Relaxed structures: Pnma SrY2O4(100) on P63/mmc MoTe2(0001)

1 cell of SrY2O4(100) on 4 of MoTe2(0001), with [010] along [11-20]; the film is strained by +4.2% and +3.3% in the plane and −2.6% along its normal. The learned potential PET-MAD placed the film on the substrate, for up to three pairs of terminations. DFT then relaxed up to 6 Å on each side of the interface, with the rest of the substrate held and the rest of the film rigid, and the same atoms of each slab alone.

The interface (16 Mo, 32 O, 8 Sr, 32 Te and 16 Y atoms), relaxed in r2SCAN+rVV10:
104
Lattice="3.5458 0 0 0 12.2831 0 0 0 60.48" pbc="T T F"
Te 1.768 1.024 6.933
Te 3.541 4.094 6.933
Te 1.768 7.165 6.933
Te 3.541 10.236 6.933
Mo 3.539 2.048 8.723
Mo 1.766 5.119 8.723
Mo 3.539 8.19 8.723
Mo 1.766 11.26 8.723
Te 1.767 1.024 10.517
Te 3.54 4.094 10.517
Te 1.767 7.165 10.517
Te 3.54 10.236 10.517
Te 0 2.047 13.995
Te 1.773 5.118 13.995
Te 0 8.189 13.995
Te 1.773 11.259 13.995
Mo 1.773 1.024 15.79
Mo 0 4.094 15.79
Mo 1.773 7.165 15.79
Mo 0 10.236 15.79
Te 0 2.047 17.585
Te 1.773 5.118 17.585
Te 0 8.189 17.585
Te 1.773 11.259 17.585
Te 1.773 1.024 21.114
Te 0 4.094 21.114
Te 1.773 7.165 21.114
Te 0 10.236 21.114
Mo 0 2.047 22.91
Mo 1.773 5.118 22.91
Mo 0 8.189 22.91
Mo 1.773 11.259 22.91
Te 1.773 1.024 24.705
Te 0 4.094 24.705
Te 1.773 7.165 24.705
Te 0 10.236 24.705
Te 0.011 2.058 28.186
Te 1.784 5.157 28.184
Te 0.011 8.26 28.191
Te 1.784 11.301 28.226
Mo 1.784 1.073 30.004
Mo 0.011 4.092 29.965
Mo 1.784 7.238 29.973
Mo 0.011 10.282 30.02
Te 1.784 5.168 31.684
Te 0.011 2.072 31.819
Te 0.011 8.231 31.798
Te 1.784 11.316 31.823
Sr 0.01 4.731 34.532
O 1.784 2.938 34.678
O 1.784 6.445 35.399
Y 0.012 1.898 35.886
O 0.012 12.009 35.98
Y 0.011 7.998 36.054
O 1.784 9.187 36.578
O 0.011 4.084 36.899
Y 1.785 11.467 37.196
O 1.784 1.532 37.357
Y 1.784 5.311 37.472
O 0.011 6.909 37.899
O 0.011 10.672 38.721
Sr 0.011 2.351 39.127
Sr 1.783 8.707 39.142
O 1.783 4.604 39.519
O 1.784 0.791 40.304
Y 0.009 5.393 40.758
Y 0.011 11.495 40.845
O 0.011 7.692 40.862
O 1.785 10.229 41.451
O 0.01 3.257 41.667
Y 1.784 1.988 42.268
O 1.783 5.791 42.255
Y 1.784 8.089 42.358
O 0.01 0.41 42.811
O 0.01 8.895 43.631
Sr 0.01 4.916 44.017
Sr 1.784 11.059 43.984
O 1.785 2.753 44.369
O 1.783 6.548 45.191
Y 0.012 1.947 45.641
Y 0.011 8.127 45.732
O 0.011 11.93 45.746
O 1.783 9.395 46.334
O 0.012 4.082 46.552
O 1.785 1.548 47.138
Y 1.784 5.35 47.155
Y 1.784 11.534 47.243
O 0.01 6.93 47.694
O 0.011 10.758 48.492
Sr 0.011 2.557 48.867
Sr 1.788 8.484 48.883
O 1.782 4.528 49.267
O 1.781 0.763 50.109
O 0.013 7.708 50.635
Y 0.012 11.429 50.561
Y 0.012 5.345 50.782
O 1.786 10.237 51.128
O 0.01 3.046 51.407
Y 1.784 1.857 51.938
O 1.785 5.892 51.974
Y 1.783 8.067 52.131
O 0.008 0.313 52.663
O 0.013 9.159 53.316
Sr 1.788 10.851 53.548

The strained slab of Pnma SrY2O4(100) alone (32 O, 8 Sr and 16 Y atoms), relaxed in r2SCAN+rVV10:
56
Lattice="3.5458 0 0 0 12.2831 0 0 0 33.6" pbc="T T F"
Sr 0.01 4.732 7.287
O 1.784 3.025 7.481
O 1.783 6.481 8.137
Y 0.011 1.94 8.682
O 0.011 12.05 8.818
Y 0.011 8.024 8.875
O 1.784 9.21 9.389
O 0.01 4.125 9.667
Y 1.784 11.508 10.02
O 1.784 1.584 10.159
Y 1.783 5.321 10.25
O 0.01 6.923 10.691
O 0.01 10.688 11.53
Sr 0.011 2.371 11.93
Sr 1.784 8.728 11.951
O 1.782 4.626 12.302
O 1.784 0.807 13.103
Y 0.009 5.41 13.557
Y 0.011 11.511 13.644
O 0.011 7.709 13.661
O 1.784 10.245 14.25
O 0.009 3.274 14.466
Y 1.784 2.005 15.067
O 1.782 5.807 15.054
Y 1.783 8.106 15.157
O 0.01 0.426 15.61
O 0.01 8.912 16.43
Sr 0.01 4.933 16.816
Sr 1.783 11.076 16.783
O 1.785 2.77 17.168
O 1.782 6.565 17.99
Y 0.011 1.963 18.44
Y 0.011 8.144 18.53
O 0.01 11.947 18.545
O 1.783 9.411 19.133
O 0.011 4.098 19.351
O 1.784 1.565 19.936
Y 1.784 5.367 19.954
Y 1.783 11.551 20.042
O 0.01 6.946 20.493
O 0.01 10.774 21.291
Sr 0.011 2.574 21.666
Sr 1.787 8.501 21.682
O 1.781 4.545 22.066
O 1.781 0.78 22.908
O 0.013 7.725 23.434
Y 0.012 11.446 23.36
Y 0.011 5.362 23.581
O 1.785 10.254 23.927
O 0.01 3.063 24.206
Y 1.784 1.874 24.737
O 1.784 5.909 24.773
Y 1.783 8.084 24.93
O 0.007 0.329 25.462
O 0.013 9.176 26.115
Sr 1.787 10.868 26.347
